Relaxed structures from a DFT study of the reaction O-Zr(C5H5)(NMe2)2* + H2O → O-Zr(C5H5)(NMe2)(OH)* + HNMe2 (co-reactant's ligand exchange; following O-H* + ZrCp(NMe2)3 → O-Zr(C5H5)(NMe2)2* + HNMe2; the grafted Zr is bonded to one O of the surface) on α-cristobalite SiO2(101) with 4.9 single silanols per nm²

They can include metastable forms and reference structures, such as a clean host or a free molecule. Learned potentials proposed many of the starting structures, and made any amorphous part.

A slab (C9H34N2O65Si32Zr), relaxed in r2SCAN+rVV10 with the first 40 atoms held:
143
Lattice="12.8567 0 0 -2.0524 12.6918 0 0 0 25" pbc="T T F"
H 7.08 2.814 6
H 3.353 5.987 6
H -0.375 9.16 6
H 8.755 12.333 6
H 1.73 0.184 6.474
H 10.859 3.357 6.474
H 7.132 6.53 6.474
H 3.405 9.703 6.474
O 5.86 1.102 7.332
O 2.133 4.275 7.332
O 11.262 7.448 7.332
O 7.535 10.621 7.332
Si 6.589 2.542 7.355
Si 2.862 5.715 7.355
Si -0.866 8.888 7.355
Si 8.264 12.061 7.355
Si 2.254 0.294 7.843
O 9.266 0.518 7.774
Si 11.383 3.467 7.843
O 5.539 3.691 7.774
Si 7.656 6.64 7.843
O 1.812 6.864 7.774
Si 3.929 9.813 7.843
O 10.942 10.037 7.774
O 0 2.816 7.898
O 9.129 5.989 7.898
O 5.402 9.162 7.898
O 1.675 12.335 7.898
Si 5.232 0.017 8.345
O 2.383 1.84 8.29
Si 1.505 3.19 8.345
O 11.512 5.013 8.29
Si 10.634 6.363 8.345
O 7.785 8.186 8.29
Si 6.907 9.536 8.345
O 4.058 11.358 8.29
O 7.806 2.577 8.414
O 4.078 5.75 8.414
O 0.351 8.923 8.414
O 9.48 12.096 8.414
Si 9.11 1.723 8.849
Si 10.78 11.24 8.845
O 10.409 2.68 8.863
Si 5.375 4.889 8.861
O 6.678 5.847 8.864
Si 1.643 8.063 8.851
O 2.955 9.011 8.867
O -0.773 12.192 8.865
O 5.239 0.623 9.848
O 1.547 3.885 9.79
O 10.674 7.015 9.819
O 6.934 10.12 9.851
O 1.377 7.488 10.335
O 10.566 10.672 10.341
O 8.959 1.161 10.355
O 5.194 4.309 10.362
O 0.19 2.131 11.159
Si 0.909 3.582 11.228
O 9.198 5.355 11.207
Si 4.648 0.375 11.335
Si 10.018 6.748 11.259
Si 6.307 9.919 11.322
O 5.505 8.522 11.402
O 1.861 11.628 11.357
O -0.173 4.725 11.593
O 9.017 7.962 11.628
O 5.346 11.17 11.642
O 3.61 1.556 11.711
Si -1.722 10.868 11.843
Si 9.477 1.397 11.872
Si 5.672 4.502 11.902
O 3.391 6.965 11.919
Si 1.924 7.627 11.85
O -0.271 10.201 11.997
O 10.956 0.795 12.11
O 7.16 3.909 12.124
O 9.576 2.966 12.247
O -1.592 12.428 12.243
Si 12.515 1.136 12.326
O 2.088 3.635 12.32
O 5.776 6.065 12.292
O 2.069 9.166 12.307
O 5.848 0.435 12.425
Si 8.697 4.316 12.352
O 11.173 6.733 12.391
Si 4.87 7.403 12.398
O 7.497 9.941 12.434
Si 1.256 10.562 12.425
Si -0.375 5.847 12.742
Si 8.843 9.105 12.75
O 8.451 0.623 12.84
Si 3.349 2.734 12.801
O 0.909 6.823 12.832
O 10.096 10.112 12.837
Si 5.136 12.302 12.785
O 4.658 3.691 12.871
O -0.088 1.869 13.765
O 8.916 5.03 13.809
O 4.759 7.927 13.915
O 1.353 11.155 13.906
H 0.85 1.955 14.022
H 9.825 4.994 14.139
O 2.827 2.157 14.211
H -0.43 4.202 14.248
O -0.727 5.116 14.158
H 8.672 7.435 14.233
O 8.647 8.401 14.224
O 4.928 11.632 14.241
H 5.411 8.5 14.356
H 5.586 10.994 14.564
H 3.255 1.509 14.873
H 10.791 11.584 14.882
H -0.668 12.651 14.944
H 7.305 9.157 15.107
H 3.219 8.969 15.282
O 6.437 9.545 15.347
H 5.727 0.588 15.415
C -1.365 12.074 15.569
H 5.22 2.227 15.843
Zr 1.294 11.355 15.892
C 5.168 1.172 16.147
H 0.13 0.111 16.171
N 3.78 0.722 16.22
C 2.877 9.445 16.19
H 6.278 9.338 16.273
H 10.6 9.754 16.428
N -0.653 11.11 16.394
H 4.331 11.113 16.466
H 1.048 8.287 16.704
C 3.475 10.564 16.825
C 1.73 9.091 16.939
H 3.044 2.553 16.981
H 5.676 1.083 17.118
C -1.564 10.258 17.117
C 3.052 1.483 17.23
H 2.017 1.145 17.298
H -1.024 9.493 17.672
H 10.684 10.836 17.828
C 1.624 9.987 18.032
C 2.702 10.893 17.963
H 3.511 1.377 18.224
H 2.889 11.714 18.641
H 0.847 9.992 18.781

A slab (C7H27NO65Si32Zr), relaxed in r2SCAN+rVV10 with the first 40 atoms held:
133
Lattice="12.8567 0 0 -2.0524 12.6918 0 0 0 25" pbc="T T F"
H 7.08 2.814 6
H 3.353 5.987 6
H -0.375 9.16 6
H 8.755 12.333 6
H 1.73 0.184 6.474
H 10.859 3.357 6.474
H 7.132 6.53 6.474
H 3.405 9.703 6.474
O 5.86 1.102 7.332
O 2.133 4.275 7.332
O 11.262 7.448 7.332
O 7.535 10.621 7.332
Si 6.589 2.542 7.355
Si 2.862 5.715 7.355
Si -0.866 8.888 7.355
Si 8.264 12.061 7.355
Si 2.254 0.295 7.843
O 9.267 0.518 7.774
Si 11.383 3.467 7.843
O 5.539 3.691 7.774
Si 7.656 6.64 7.843
O 1.812 6.864 7.774
Si 3.929 9.813 7.843
O 10.941 10.037 7.774
O 0 2.816 7.898
O 9.129 5.989 7.898
O 5.402 9.162 7.898
O 1.675 12.335 7.898
Si 5.232 0.017 8.345
O 2.383 1.84 8.29
Si 1.505 3.19 8.345
O 11.512 5.013 8.29
Si 10.634 6.363 8.345
O 7.785 8.186 8.29
Si 6.907 9.536 8.345
O 4.058 11.358 8.29
O 7.806 2.577 8.414
O 4.078 5.75 8.414
O 0.351 8.923 8.414
O 9.481 12.096 8.414
Si 10.773 11.237 8.846
Si 9.109 1.719 8.854
O 10.408 2.678 8.863
Si 5.379 4.893 8.853
O 6.681 5.849 8.863
Si 1.65 8.065 8.852
O 2.953 9.02 8.864
O -0.775 12.186 8.867
O 5.233 0.639 9.84
O 1.524 3.824 9.825
O 10.678 7.011 9.82
O 6.937 10.181 9.822
O 1.461 7.478 10.346
O 10.505 10.649 10.324
O 8.951 1.148 10.358
O 5.203 4.331 10.357
O 9.246 5.314 11.208
O 5.486 8.514 11.227
Si 4.604 0.404 11.313
O 0.137 2.126 11.276
Si 0.889 3.561 11.28
Si 10.012 6.738 11.255
Si 6.281 9.925 11.268
O 1.756 11.686 11.294
O -0.152 4.752 11.621
O 8.972 7.922 11.598
O 5.271 11.127 11.629
O 3.614 1.623 11.692
Si 11.062 10.804 11.832
Si 9.441 1.354 11.89
Si 5.698 4.544 11.886
Si 1.944 7.685 11.877
O -0.332 10.14 11.919
O 10.911 0.74 12.148
O 7.172 3.93 12.12
O 3.421 7.077 12.113
O -1.641 12.358 12.246
O 9.553 2.919 12.274
O 5.818 6.112 12.267
O 2.057 9.245 12.27
Si 1.165 10.596 12.345
O 5.793 0.407 12.413
Si 12.472 1.064 12.393
O 2.061 3.622 12.384
Si 8.72 4.296 12.36
O 11.167 6.757 12.39
Si 4.961 7.474 12.358
O 7.448 9.921 12.389
Si -0.369 5.894 12.748
Si 8.759 9.045 12.746
O 8.381 0.586 12.836
Si 3.381 2.783 12.809
O 0.905 6.888 12.832
O 10.044 10.025 12.828
Si 5.074 12.26 12.774
O 4.663 3.773 12.852
O 8.941 5.009 13.814
O 5.144 8.181 13.823
O 1.191 11.205 13.818
O -0.129 1.691 13.875
H 0.764 1.573 14.234
H 9.845 4.961 14.156
O -0.719 5.205 14.184
H 6.044 8.17 14.177
O 8.427 8.318 14.166
H 4.874 10.598 14.234
O 4.895 11.561 14.232
O 3.022 2.196 14.265
H 8.712 7.401 14.258
H -0.267 4.382 14.398
H 3.689 1.738 14.825
H -1.369 10.726 15.124
H 3.136 9.056 15.191
H 10.391 12.089 15.342
Zr 1.34 11.682 15.727
C -1.663 11.516 15.824
O 4.503 0.641 15.851
H 5.446 0.772 15.96
H 0.61 8.613 15.953
C 2.651 9.5 16.049
N -0.533 12.366 16.15
C 1.312 9.267 16.451
H 0.393 1.359 16.723
H 10.773 11.032 16.718
C 3.22 10.423 16.949
H 4.221 10.826 16.895
C 1.184 0.703 17.111
H 2.056 1.325 17.328
C 1.06 10.038 17.612
C 2.237 10.762 17.912
H 0.818 0.277 18.057
H 0.131 10.077 18.161
H 2.363 11.46 18.727

A slab (C7H27NO65Si32Zr), relaxed in r2SCAN+rVV10 with the first 40 atoms held:
133
Lattice="12.8567 0 0 -2.0524 12.6918 0 0 0 25" pbc="T T F"
H 7.08 2.814 6
H 3.353 5.987 6
H -0.375 9.16 6
H 8.755 12.333 6
H 1.73 0.184 6.474
H 10.859 3.357 6.474
H 7.132 6.53 6.474
H 3.405 9.703 6.474
O 5.86 1.102 7.332
O 2.133 4.275 7.332
O 11.262 7.448 7.332
O 7.535 10.621 7.332
Si 6.589 2.542 7.355
Si 2.862 5.715 7.355
Si -0.866 8.888 7.355
Si 8.264 12.061 7.355
Si 2.254 0.295 7.843
O 9.267 0.518 7.774
Si 11.383 3.467 7.843
O 5.539 3.691 7.774
Si 7.656 6.64 7.843
O 1.812 6.864 7.774
Si 3.929 9.813 7.843
O 10.941 10.037 7.774
O 0 2.816 7.898
O 9.129 5.989 7.898
O 5.402 9.162 7.898
O 1.675 12.335 7.898
Si 5.232 0.017 8.345
O 2.383 1.84 8.29
Si 1.505 3.19 8.345
O 11.512 5.013 8.29
Si 10.634 6.363 8.345
O 7.785 8.186 8.29
Si 6.907 9.536 8.345
O 4.058 11.358 8.29
O 7.806 2.577 8.414
O 4.078 5.75 8.414
O 0.351 8.923 8.414
O 9.481 12.096 8.414
Si 1.651 8.062 8.846
Si 9.109 1.72 8.859
O 10.406 2.679 8.863
Si 5.376 4.891 8.857
O 6.679 5.849 8.861
O 2.95 9.023 8.864
Si 10.781 11.238 8.851
O -0.775 12.192 8.864
O 5.223 0.669 9.82
O 1.507 3.852 9.809
O 10.653 7.008 9.823
O 6.915 10.197 9.819
O 1.471 7.441 10.325
O 10.585 10.649 10.344
O 8.966 1.155 10.375
O 5.187 4.33 10.357
O 9.154 5.379 11.238
O 5.428 8.56 11.225
Si 4.507 0.515 11.259
O 0.046 2.226 11.265
Si 0.843 3.644 11.259
Si 9.96 6.784 11.255
Si 6.234 9.963 11.255
O 1.651 11.796 11.27
O 3.547 1.757 11.575
O -0.188 4.86 11.558
O 8.951 8.009 11.566
O 5.22 11.174 11.61
Si 9.402 1.4 11.922
Si 5.619 4.556 11.905
Si 1.917 7.723 11.853
Si 11.049 10.887 11.878
O 2.04 9.307 12.111
O 7.097 3.958 12.169
O 5.768 6.139 12.238
O 3.383 7.133 12.183
O -0.346 10.271 12.163
O -1.698 12.456 12.218
O 10.87 0.832 12.276
O 9.47 2.969 12.281
O 5.705 0.499 12.364
Si 12.446 1.174 12.416
O 1.989 3.712 12.379
Si 8.638 4.348 12.386
O 11.102 6.807 12.403
Si 4.935 7.507 12.363
O 7.389 9.978 12.39
Si 1.212 10.672 12.354
Si -0.408 5.963 12.722
Si 8.719 9.114 12.726
Si 4.97 12.344 12.694
O 8.317 0.599 12.84
Si 3.279 2.801 12.831
O 0.842 6.989 12.817
O 9.982 10.119 12.835
O 4.563 3.823 12.862
O 8.886 5.055 13.839
O 5.208 8.214 13.82
O 1.569 11.209 13.823
O -0.034 1.799 13.873
H 0.928 1.926 14.028
O -0.724 5.237 14.148
H 6.128 8.165 14.119
O 8.37 8.365 14.134
O 4.585 11.578 14.135
O 2.962 2.074 14.187
H 9.793 4.996 14.169
H 8.7 7.464 14.243
H 4.931 10.675 14.197
H -0.256 4.416 14.337
H -0.639 11.172 14.87
H 4.404 1.634 15.009
H 2.481 0.649 15.07
Zr 2.545 11.856 15.413
O 5.05 1.026 15.473
H 3.923 8.946 15.601
H -1.675 12.368 15.679
C -0.748 11.793 15.757
N 2.463 -0.001 15.883
H 1.354 8.981 16.339
C 3.476 9.632 16.308
H -0.81 11.145 16.633
C 2.126 9.643 16.702
H 5.187 10.945 16.9
C 2.312 0.887 17.049
H 1.386 1.465 16.967
C 4.142 10.687 16.993
H 3.156 1.572 17.092
C 1.949 10.711 17.615
C 3.201 11.343 17.813
H 2.272 0.299 17.967
H 1.027 10.97 18.11
H 3.393 12.197 18.445

A slab (C7H27NO65Si32Zr), relaxed in r2SCAN+rVV10 with the first 40 atoms held:
133
Lattice="12.8567 0 0 -2.0524 12.6918 0 0 0 25" pbc="T T F"
H 7.08 2.814 6
H 3.353 5.987 6
H -0.375 9.16 6
H 8.755 12.333 6
H 1.73 0.184 6.474
H 10.859 3.357 6.474
H 7.132 6.53 6.474
H 3.405 9.703 6.474
O 5.86 1.102 7.332
O 2.133 4.275 7.332
O 11.262 7.448 7.332
O 7.535 10.621 7.332
Si 6.589 2.542 7.355
Si 2.862 5.715 7.355
Si -0.866 8.888 7.355
Si 8.264 12.061 7.355
Si 2.254 0.295 7.843
O 9.267 0.518 7.774
Si 11.383 3.467 7.843
O 5.539 3.691 7.774
Si 7.656 6.64 7.843
O 1.812 6.864 7.774
Si 3.929 9.813 7.843
O 10.941 10.037 7.774
O 0 2.816 7.898
O 9.129 5.989 7.898
O 5.402 9.162 7.898
O 1.675 12.335 7.898
Si 5.232 0.017 8.345
O 2.383 1.84 8.29
Si 1.505 3.19 8.345
O 11.512 5.013 8.29
Si 10.634 6.363 8.345
O 7.785 8.186 8.29
Si 6.907 9.536 8.345
O 4.058 11.358 8.29
O 7.806 2.577 8.414
O 4.078 5.75 8.414
O 0.351 8.923 8.414
O 9.481 12.096 8.414
Si 1.651 8.062 8.846
Si 9.109 1.72 8.859
O 10.406 2.679 8.863
Si 5.377 4.891 8.857
O 6.679 5.849 8.861
O 2.95 9.023 8.864
Si 10.781 11.237 8.851
O -0.775 12.192 8.864
O 5.22 0.668 9.82
O 1.508 3.851 9.809
O 10.653 7.009 9.823
O 6.915 10.197 9.819
O 1.471 7.442 10.326
O 10.585 10.65 10.345
O 8.966 1.156 10.375
O 5.188 4.33 10.357
O 9.15 5.383 11.236
O 5.423 8.564 11.225
Si 4.505 0.517 11.26
O 0.043 2.228 11.262
Si 0.842 3.645 11.258
Si 9.958 6.786 11.254
Si 6.232 9.965 11.255
O 1.649 11.798 11.274
O 3.547 1.76 11.576
O -0.189 4.863 11.553
O 8.951 8.013 11.564
O 5.22 11.179 11.607
Si 9.401 1.403 11.922
Si 5.617 4.56 11.904
Si 1.915 7.725 11.856
Si 11.046 10.889 11.879
O 2.035 9.308 12.113
O 7.095 3.962 12.173
O 5.767 6.143 12.233
O 3.38 7.136 12.186
O -0.349 10.274 12.167
O -1.701 12.46 12.217
O 10.868 0.836 12.277
O 9.468 2.973 12.279
O 5.705 0.502 12.364
Si 12.445 1.178 12.416
O 1.985 3.711 12.38
Si 8.637 4.351 12.386
O 11.1 6.807 12.402
Si 4.933 7.51 12.363
O 7.386 9.978 12.39
Si 1.21 10.674 12.359
Si -0.411 5.962 12.721
Si 8.717 9.116 12.725
Si 4.969 12.347 12.693
O 8.315 0.603 12.84
Si 3.279 2.804 12.832
O 0.84 6.989 12.818
O 9.978 10.123 12.835
O 4.56 3.829 12.861
O 8.888 5.059 13.838
O 5.209 8.216 13.819
O 1.566 11.21 13.829
O -0.035 1.805 13.872
H 0.927 1.929 14.029
O -0.728 5.23 14.143
H 6.13 8.169 14.117
O 8.369 8.364 14.133
O 4.585 11.578 14.132
O 2.966 2.078 14.189
H 9.796 5.002 14.166
H 8.696 7.462 14.239
H 4.929 10.674 14.193
H -0.267 4.403 14.324
H -0.653 11.213 14.87
H 4.408 1.636 15.004
H 2.492 0.667 15.085
Zr 2.549 11.859 15.414
O 5.058 1.029 15.466
H 3.924 8.948 15.603
H -1.67 12.399 15.715
C -0.745 11.817 15.77
N 2.474 0.013 15.895
H 1.357 8.987 16.347
C 3.479 9.635 16.309
H -0.799 11.153 16.634
C 2.131 9.649 16.707
H 5.194 10.947 16.895
H 1.425 1.497 16.983
C 4.148 10.691 16.99
C 2.336 0.896 17.067
H 3.195 1.56 17.12
C 1.958 10.718 17.618
C 3.211 11.35 17.811
H 2.276 0.302 17.979
H 1.036 10.981 18.113
H 3.405 12.204 18.442

A slab (C7H27NO65Si32Zr), relaxed in r2SCAN+rVV10 with the first 40 atoms held:
133
Lattice="12.8567 0 0 -2.0524 12.6918 0 0 0 25" pbc="T T F"
H 7.08 2.814 6
H 3.353 5.987 6
H -0.375 9.16 6
H 8.755 12.333 6
H 1.73 0.184 6.474
H 10.859 3.357 6.474
H 7.132 6.53 6.474
H 3.405 9.703 6.474
O 5.86 1.102 7.332
O 2.133 4.275 7.332
O 11.262 7.448 7.332
O 7.535 10.621 7.332
Si 6.589 2.542 7.355
Si 2.862 5.715 7.355
Si -0.866 8.888 7.355
Si 8.264 12.061 7.355
Si 2.254 0.294 7.843
O 9.266 0.518 7.774
Si 11.383 3.467 7.843
O 5.539 3.691 7.774
Si 7.656 6.64 7.843
O 1.812 6.864 7.774
Si 3.929 9.813 7.843
O 10.942 10.037 7.774
O 0 2.816 7.898
O 9.129 5.989 7.898
O 5.402 9.162 7.898
O 1.675 12.335 7.898
Si 5.232 0.017 8.345
O 2.383 1.84 8.29
Si 1.505 3.19 8.345
O 11.512 5.013 8.29
Si 10.634 6.363 8.345
O 7.785 8.186 8.29
Si 6.907 9.536 8.345
O 4.058 11.358 8.29
O 7.806 2.577 8.414
O 4.078 5.75 8.414
O 0.351 8.923 8.414
O 9.48 12.096 8.414
Si 9.11 1.722 8.848
Si 10.772 11.238 8.847
O 10.408 2.681 8.861
Si 5.377 4.891 8.855
O 6.679 5.848 8.864
Si 1.65 8.065 8.853
O 2.955 9.017 8.866
O -0.774 12.185 8.867
O 5.279 0.645 9.834
O 1.544 3.829 9.824
O 10.678 7.011 9.82
O 6.901 10.15 9.839
O 8.957 1.148 10.345
O 10.491 10.668 10.33
O 5.187 4.314 10.354
O 1.453 7.487 10.351
O 0.148 2.108 11.23
O 9.199 5.345 11.198
O 1.806 11.626 11.194
Si 4.636 0.353 11.285
Si 0.901 3.541 11.269
Si 10.004 6.747 11.255
Si 6.291 9.939 11.316
O 5.51 8.516 11.364
O 3.596 1.543 11.642
O -0.141 4.724 11.623
O 8.995 7.951 11.607
O 5.294 11.149 11.681
Si 11.065 10.823 11.831
Si 9.445 1.385 11.871
Si 5.677 4.495 11.889
Si 1.926 7.678 11.887
O -0.324 10.165 11.88
O 10.909 0.757 12.137
O 7.162 3.903 12.107
O 3.399 7.065 12.122
O 9.581 2.957 12.225
Si 8.703 4.304 12.342
O 5.77 6.057 12.291
O 2.023 9.23 12.312
Si 1.175 10.616 12.296
O -1.643 12.373 12.261
O 5.768 0.361 12.437
Si 12.467 1.081 12.371
O 2.067 3.564 12.39
O 11.162 6.728 12.387
Si 4.937 7.432 12.422
O 7.497 9.964 12.394
Si -0.378 5.861 12.75
O 8.371 0.664 12.817
Si 3.376 2.684 12.766
O 4.653 3.677 12.84
O 0.888 6.866 12.835
Si 8.783 9.067 12.763
Si 5.102 12.293 12.828
O 10.086 10.029 12.851
O 1.221 11.325 13.729
O -0.136 1.762 13.833
O 8.912 5.004 13.803
O 5.057 8.023 13.944
H 0.786 1.757 14.132
O 3 2.013 14.204
H 9.807 4.948 14.162
O -0.711 5.156 14.181
O 8.443 8.341 14.179
H -0.703 8.924 14.246
H -0.384 4.259 14.311
H 8.735 7.428 14.286
H 5.954 8.207 14.254
O 5.083 11.709 14.318
H 3.378 1.158 14.45
H 4.457 11.019 14.627
H 3.82 9.12 15.074
C -0.339 9.077 15.252
O 3.399 9.935 15.384
H 1.233 7.519 15.458
Zr 1.585 10.686 15.596
C 0.675 8.334 15.896
H -1.576 10.791 15.949
H 3.719 12.549 16.15
C -0.801 10.066 16.156
H 5.005 1.437 16.315
N 1.64 12.487 16.577
C 5.01 0.41 16.706
H 2.658 1.589 16.955
H 1.698 0.119 17.161
C 0.848 8.866 17.195
C 2.691 0.548 17.303
C -0.07 9.932 17.359
H 5.329 0.456 17.756
H 1.568 8.53 17.927
H -0.179 10.542 18.243
H 2.906 0.571 18.381

A slab (C7H27NO65Si32Zr), relaxed in r2SCAN+rVV10 with the first 40 atoms held:
133
Lattice="12.8567 0 0 -2.0524 12.6918 0 0 0 25" pbc="T T F"
H 7.08 2.814 6
H 3.353 5.987 6
H -0.375 9.16 6
H 8.755 12.333 6
H 1.73 0.184 6.474
H 10.859 3.357 6.474
H 7.132 6.53 6.474
H 3.405 9.703 6.474
O 5.86 1.102 7.332
O 2.133 4.275 7.332
O 11.262 7.448 7.332
O 7.535 10.621 7.332
Si 6.589 2.542 7.355
Si 2.862 5.715 7.355
Si -0.866 8.888 7.355
Si 8.264 12.061 7.355
Si 2.254 0.295 7.843
O 9.267 0.518 7.774
Si 11.383 3.467 7.843
O 5.539 3.691 7.774
Si 7.656 6.64 7.843
O 1.812 6.864 7.774
Si 3.929 9.813 7.843
O 10.941 10.037 7.774
O 0 2.816 7.898
O 9.129 5.989 7.898
O 5.402 9.162 7.898
O 1.675 12.335 7.898
Si 5.232 0.017 8.345
O 2.383 1.84 8.29
Si 1.505 3.19 8.345
O 11.512 5.013 8.29
Si 10.634 6.363 8.345
O 7.785 8.186 8.29
Si 6.907 9.536 8.345
O 4.058 11.358 8.29
O 7.806 2.577 8.414
O 4.078 5.75 8.414
O 0.351 8.923 8.414
O 9.481 12.096 8.414
Si 9.11 1.722 8.848
Si 10.772 11.237 8.846
O 10.408 2.681 8.861
Si 5.378 4.891 8.854
O 6.679 5.848 8.864
Si 1.649 8.065 8.852
O 2.955 9.017 8.866
O -0.774 12.184 8.867
O 5.279 0.646 9.833
O 1.544 3.824 9.826
O 10.68 7.011 9.82
O 6.899 10.15 9.839
O 8.959 1.148 10.346
O 1.452 7.484 10.35
O 10.485 10.665 10.327
O 5.188 4.315 10.354
O 0.152 2.101 11.233
O 9.209 5.337 11.195
O 1.808 11.622 11.187
Si 4.635 0.351 11.284
Si 0.905 3.534 11.272
Si 10.009 6.742 11.254
Si 6.293 9.936 11.318
O 5.514 8.511 11.363
O 3.595 1.539 11.644
O -0.138 4.717 11.627
O 8.994 7.941 11.608
O 5.295 11.142 11.691
Si 11.064 10.815 11.826
Si 9.448 1.381 11.872
Si 5.681 4.493 11.887
Si 1.927 7.674 11.885
O -0.324 10.156 11.862
O 10.911 0.751 12.137
O 7.166 3.901 12.101
O 3.401 7.061 12.118
O 9.583 2.952 12.231
Si 8.707 4.3 12.34
O 5.774 6.054 12.294
O 2.024 9.227 12.309
Si 1.172 10.61 12.284
O -1.642 12.363 12.261
O 5.768 0.358 12.435
Si 12.47 1.072 12.372
O 2.07 3.557 12.394
O 11.167 6.724 12.387
Si 4.938 7.429 12.421
O 7.501 9.958 12.394
O 8.372 0.659 12.817
Si 3.382 2.681 12.77
O 4.659 3.673 12.838
Si -0.374 5.856 12.751
O 0.892 6.862 12.835
Si 8.786 9.058 12.763
O 10.091 10.017 12.849
Si 5.101 12.291 12.832
O 1.205 11.322 13.716
O -0.132 1.748 13.837
O 8.912 5.006 13.799
O 5.053 8.022 13.942
H 0.79 1.743 14.135
O 3.013 2.017 14.211
H 9.806 4.948 14.163
O -0.708 5.156 14.184
O 8.446 8.332 14.179
H -0.647 8.853 14.213
H -0.378 4.26 14.318
H 8.727 7.416 14.28
H 5.949 8.207 14.256
O 5.074 11.718 14.326
H 3.427 1.188 14.488
H 4.447 11.027 14.629
H 3.808 9.115 15.06
C -0.318 9.041 15.224
O 3.382 9.926 15.375
H 1.258 7.505 15.534
Zr 1.579 10.692 15.58
H -1.592 10.766 15.823
C 0.68 8.329 15.925
C -0.817 10.056 16.079
H 3.791 12.461 16.374
H 5.144 1.384 16.482
N 1.68 12.5 16.552
C 5.053 0.353 16.85
H 1.7 0.207 16.921
H 2.739 1.635 16.892
C 2.688 0.581 17.194
C 0.808 8.909 17.21
C -0.125 9.969 17.309
H 5.243 0.369 17.932
H 1.503 8.601 17.977
H -0.273 10.605 18.169
H 2.777 0.548 18.29
